Relaxed structures from a DFT study of the aqueous cleavage of the Al-O bond of AlF2(H2O)-OAl(OH)2(H2O) (a cluster model of Al2O3) by H3PO4; 3 further explicit waters

They can include metastable forms and fragments. Learned potentials proposed many of the starting structures.

The reactants' complex (2 Al, 2 F, 15 H, 12 O and 1 P atoms, singlet), relaxed in B3LYP-D4 in a continuum of water:
32
pbc="F F F"
O 2.323 -2.35 -1.388
Al 0.839 -1.517 -1.106
O -0.586 -1.842 -2.065
O 1.282 0.233 -1.359
O 0.252 -1.655 0.598
Al 0.74 -0.781 2.072
O -0.112 0.809 2.024
F 2.411 -0.491 2.075
F 0.249 -1.633 3.439
O -2.295 -1.75 0.829
P -2.883 -0.522 0.178
O -2.287 0.799 0.62
O -4.449 -0.398 0.465
O -2.805 -0.667 -1.399
O 3.201 1.223 0.123
O 1.068 2.828 0.962
O -0.601 2.009 -1.117
H 2.386 -3.293 -1.187
H -0.489 -1.979 -3.018
H 0.54 0.925 -1.323
H 2.072 0.613 -0.864
H 0.4 1.629 1.669
H -1.007 0.81 1.531
H -1.029 2.359 -1.913
H -0.765 -1.811 0.655
H -4.962 -1.194 0.241
H 3.199 0.593 0.873
H 4.121 1.308 -0.172
H -1.952 -1.128 -1.71
H 0.518 2.808 0.149
H 1.932 2.462 0.674
H -1.316 1.603 -0.559

The products' complex (2 Al, 2 F, 15 H, 12 O and 1 P atoms, singlet), relaxed in B3LYP-D4 in a continuum of water:
32
pbc="F F F"
O -0.786 -0.537 -1.842
Al -2.162 -1.556 -1.17
O -3.369 -1.89 -2.368
O -1.256 -2.937 -0.553
O -2.852 -0.525 0.085
Al -0.252 1.115 2.002
O -1.496 1.46 0.754
F -1.024 1.13 3.502
F 0.971 2.294 1.926
O 1.452 -0.69 -0.576
P 1.375 -1.271 0.812
O 0.428 -0.47 1.73
O 0.892 -2.755 0.798
O 2.775 -1.352 1.512
O -0.683 2.12 -1.64
O 1.952 1.914 -1.256
O 3.51 1.074 2.128
H -0.907 0.449 -1.917
H -3.175 -2.535 -3.062
H 0.014 -2.882 0.256
H -1.723 -3.772 -0.413
H -2.123 0.65 0.503
H -1.205 1.848 -0.128
H 0.312 2.187 -1.599
H 2.679 1.591 2.083
H 2.524 1.909 -2.038
H 3.819 1.171 3.043
H -1.007 2.847 -2.192
H 1.878 0.968 -0.983
H 0.122 -0.643 -1.394
H 3.125 -0.437 1.788
H -3.809 -0.477 0.209

An intermediate (2 Al, 2 F, 15 H, 12 O and 1 P atoms, singlet), relaxed in B3LYP-D4 in a continuum of water:
32
pbc="F F F"
O 1.465 1.031 -1.984
Al 2.175 1.042 -0.377
O 3.836 1.516 -0.249
O 1.046 2.189 0.484
O 2.063 -0.512 0.498
Al 0.63 -1.725 0.897
O -0.9 -2.889 1.26
F 1.652 -3.082 0.629
F 0.523 -1.163 2.54
O -1.057 0.868 -1.913
P -1.578 -0.239 -0.913
O -0.329 -0.951 -0.387
O -2.272 0.518 0.292
O -2.594 -1.111 -1.57
O -0.74 3.479 -0.887
O -0.594 1.221 2.266
O -2.349 -3.675 -0.772
H 1.893 0.529 -2.692
H 4.136 2.317 -0.699
H -0.874 1.73 3.042
H 0.484 1.845 1.246
H -0.779 -3.609 1.899
H -1.428 -3.262 0.483
H -0.023 0.912 -2.002
H 2.897 -0.787 0.91
H -1.668 0.838 1.021
H -1.075 2.696 -1.372
H -0.408 4.082 -1.57
H -0.214 0.37 2.589
H 0.416 2.759 -0.074
H -1.846 -4.168 -1.438
H -2.485 -2.771 -1.159

An intermediate (2 Al, 2 F, 15 H, 12 O and 1 P atoms, singlet), relaxed in B3LYP-D4 in a continuum of water:
32
pbc="F F F"
O 0.987 -1.657 -1.28
Al 1.26 -1.127 0.438
O 2.452 -2.191 1.102
O 2.008 0.522 0.115
O -0.216 -0.892 1.294
Al -0.811 0.437 2.217
O -2.286 -1.318 -0.331
F -2.215 0.048 3.094
F 0.333 1.076 3.326
O -1.231 1.78 1.121
P -1.195 2.081 -0.382
O -1.742 3.55 -0.607
O 0.172 2.028 -0.993
O -2.238 1.164 -1.114
O 2.773 1.702 2.294
O 0.616 0.233 -2.999
O -0.981 -3.299 -1.694
H 0.887 -0.931 -1.991
H 2.495 -2.297 2.061
H 2.387 0.991 0.933
H 1.362 1.168 -0.313
H -3.08 -1.524 0.188
H -1.64 -2.68 -1.297
H -1.531 -1.262 0.327
H -2.642 3.718 -0.278
H 1.409 0.484 -3.498
H 1.964 1.509 2.816
H 3.495 1.247 2.756
H 0.443 0.983 -2.38
H 0.275 -2.354 -1.476
H -1.224 -3.375 -2.63
H -2.286 0.189 -0.821

A reactant or product on its own (1 Al, 2 F, 4 H, 5 O and 1 P atoms, singlet), relaxed in B3LYP-D4 in a continuum of water:
13
pbc="F F F"
O -0.736 2.472 -0.275
P -0.053 1.231 0.43
O -0.218 1.581 1.957
O 1.392 1.048 0.114
O -0.898 -0.016 0.093
Al -0.486 -1.644 -0.441
O 1.307 -1.399 -0.754
F -0.714 -2.813 0.745
F -1.252 -2.043 -1.882
H -1.13 1.72 2.271
H -0.819 2.413 -1.244
H 1.991 -2.066 -0.57
H 1.615 -0.484 -0.445
